Relaxed structures: P-6m2 TaN(10-10) on P63/mmc C(0001)

3 cells of TaN(10-10) on 5 of C(0001), with [1-213] along [1-100]; the film is strained by +3.7% and −0.6% in the plane and −0.4% along its normal. The learned potential PET-MAD placed the film on the substrate, for up to three pairs of terminations. DFT then relaxed up to 6 Å on each side of the interface, with the rest of the substrate held and the rest of the film rigid, and the same atoms of each slab alone.

The strained slab of P-6m2 TaN(10-10) alone (15 N and 15 Ta atoms), relaxed in r2SCAN+rVV10:
30
Lattice="0 4.2539 0 -6.14 -2.1269 0 0 0 24" pbc="T T F"
N -2.416 -0.666 6.66
N -4.462 1.461 6.66
N -0.369 1.461 6.66
Ta -4.462 -0.665 7.247
Ta -2.416 1.462 7.247
Ta -0.369 3.589 7.247
N -5.484 0.399 9.006
N -1.391 0.399 9.006
N -3.437 2.526 9.006
Ta -5.484 -1.728 9.831
Ta -3.437 0.399 9.831
Ta -1.391 2.526 9.831
N -2.413 -0.663 11.519
N -4.46 1.464 11.519
N -0.366 1.464 11.519
Ta -4.463 -0.665 12.362
Ta -2.416 1.462 12.362
Ta -0.369 3.589 12.362
N -5.485 0.398 14.036
N -1.391 0.398 14.036
N -3.438 2.525 14.036
Ta -5.483 -1.728 14.885
Ta -3.437 0.399 14.885
Ta -1.39 2.526 14.885
N -2.411 -0.66 16.568
N -4.457 1.467 16.568
N -0.364 1.467 16.568
Ta -4.457 -0.659 17.363
Ta -2.41 1.468 17.363
Ta -0.363 3.595 17.363
